Relaxed surfaces of PbY5Te4 (I4/m)

Miller indices refer to the conventional cell with roughly a = 9.8 Å, c = 6.2 Å. A slab's termination, or an adsorbate's site, needn't be the most stable one. Unless it was free, the lattice is the bulk crystal's, which may come from another functional.

A (130) slab (4 Pb, 16 Te and 20 Y atoms), relaxed in r2SCAN:
40
Lattice="6.188 0 0 3.094 15.5106 0 0 0 24.7382" pbc="T T F"
Te 3.095 6.234 7.436
Pb 3.094 12.417 7.402
Te 3.094 0.034 7.5
Te 6.188 3.091 7.461
Te 6.189 9.246 7.524
Y 6.187 12.396 7.918
Y 3.093 3.129 8.001
Y 6.189 6.173 8.043
Y 3.095 9.407 7.964
Y 3.094 15.431 7.991
Y 3.094 6.144 10.587
Y 3.095 12.407 10.557
Y 3.094 0.046 10.65
Y 6.188 3.13 10.657
Y 6.187 9.305 10.696
Te 6.189 12.424 10.938
Pb 3.094 3.091 10.952
Te 6.188 6.225 11.014
Te 3.093 9.288 10.951
Te 3.094 15.507 11.012
Te 3.094 6.184 13.724
Te 3.094 12.412 13.726
Te 6.189 3.121 13.787
Pb 6.187 9.317 13.786
Te 6.187 15.495 13.8
Y 3.095 3.103 14.043
Y 3.094 9.279 14.082
Y 6.188 12.362 14.088
Y 6.187 0.002 14.182
Y 6.188 6.264 14.152
Y 3.093 6.235 16.695
Y 6.189 9.28 16.737
Y 3.094 12.488 16.747
Y 3.095 0.013 16.82
Y 6.187 3.002 16.774
Te 3.093 3.162 17.214
Te 6.188 12.374 17.238
Te 6.187 6.175 17.302
Te 3.094 9.317 17.278
Pb 3.094 15.502 17.337

A (001) slab (4 Pb, 16 Te and 20 Y atoms), relaxed in r2SCAN:
40
Lattice="9.8097 0 0 0 9.8097 0 0 0 24.5819" pbc="T T F"
Pb 4.905 4.905 7.309
Te 2.953 0.938 7.431
Te 8.872 2.953 7.431
Te 0.938 6.857 7.431
Te 6.857 8.872 7.431
Y 0 0 7.95
Y 5.874 2.068 7.902
Y 2.068 3.936 7.902
Y 7.742 5.874 7.902
Y 3.936 7.742 7.902
Y 2.891 0.999 10.592
Y 8.81 2.891 10.592
Y 4.905 4.905 10.553
Y 0.999 6.919 10.592
Y 6.919 8.81 10.592
Pb 0 0 10.921
Te 5.867 1.93 10.879
Te 1.93 3.943 10.879
Te 7.879 5.867 10.879
Te 3.943 7.879 10.879
Te 2.974 0.962 13.703
Te 8.848 2.974 13.703
Pb 4.905 4.905 13.661
Te 0.962 6.835 13.703
Te 6.835 8.848 13.703
Y 0 0 14.029
Y 5.904 2.014 13.99
Y 2.014 3.906 13.99
Y 7.796 5.904 13.99
Y 3.906 7.796 13.99
Y 4.905 4.905 16.632
Y 2.837 0.969 16.68
Y 8.841 2.837 16.68
Y 0.969 6.973 16.68
Y 6.973 8.841 16.68
Te 5.843 1.952 17.151
Te 1.952 3.967 17.151
Te 7.858 5.843 17.151
Te 3.967 7.858 17.151
Pb 0 0 17.273

A (110) slab (2 Pb, 8 Te and 10 Y atoms), relaxed in r2SCAN:
20
Lattice="6.188 0 0 3.094 6.9365 0 0 0 27.7868" pbc="T T F"
Te 3.094 5.429 7.481
Y 6.188 5.325 7.97
Te 6.188 2.59 8.938
Y 3.094 2.907 9.266
Pb 3.094 0.06 10.374
Y 3.094 6.819 10.378
Y 6.188 4.218 11.701
Te 3.094 4.153 11.967
Y 3.094 1.256 13.153
Te 6.188 1.446 13.156
Te 6.188 5.491 14.631
Y 3.094 5.681 14.634
Te 3.094 2.784 15.82
Y 6.188 2.719 16.086
Y 3.094 0.117 17.409
Pb 3.094 6.876 17.413
Y 3.094 4.029 18.521
Te 6.188 4.347 18.849
Y 6.188 1.612 19.817
Te 3.094 1.508 20.306

A (310) slab (4 Pb, 16 Te and 20 Y atoms), relaxed in r2SCAN with the first 18 atoms held:
40
Lattice="6.188 0 0 3.094 15.5106 0 0 0 28.966" pbc="T T F"
Y 6.188 10.567 11.91
Te 3.094 10.563 12.01
Pb 3.094 6.204 12.598
Y 6.188 6.204 12.598
Te 3.094 1.846 13.186
Y 6.188 1.841 13.286
Te 6.188 12.997 13.854
Y 3.094 13.096 13.858
Y 3.094 8.618 14.439
Te 6.188 8.718 14.444
Y 3.094 4.363 15.012
Te 6.188 4.359 15.112
Pb 0 0 15.7
Y 3.094 0 15.7
Te 3.094 11.152 16.288
Y 6.188 11.148 16.388
Te 3.094 6.792 16.956
Y 6.188 6.892 16.961
Te 3.094 9.88 7.587
Y 6.188 10.057 8.035
Pb 6.188 12.654 9.338
Y 3.094 12.342 9.625
Te 6.188 7.934 10.069
Y 3.094 8.221 10.229
Te 6.188 3.683 10.68
Y 3.094 3.76 10.99
Te 3.094 14.953 11.285
Y 6.188 14.759 11.482
Y 6.188 2.511 17.383
Te 3.094 2.446 17.642
Y 3.094 13.515 18.047
Te 6.188 13.803 18.231
Pb 6.188 9.295 18.8
Y 3.094 9.278 18.911
Y 3.094 5.059 19.281
Te 6.188 4.697 19.494
Y 6.188 11.787 20.318
Te 3.094 11.914 20.745
Y 6.188 7.251 20.911
Te 3.094 7.299 21.425
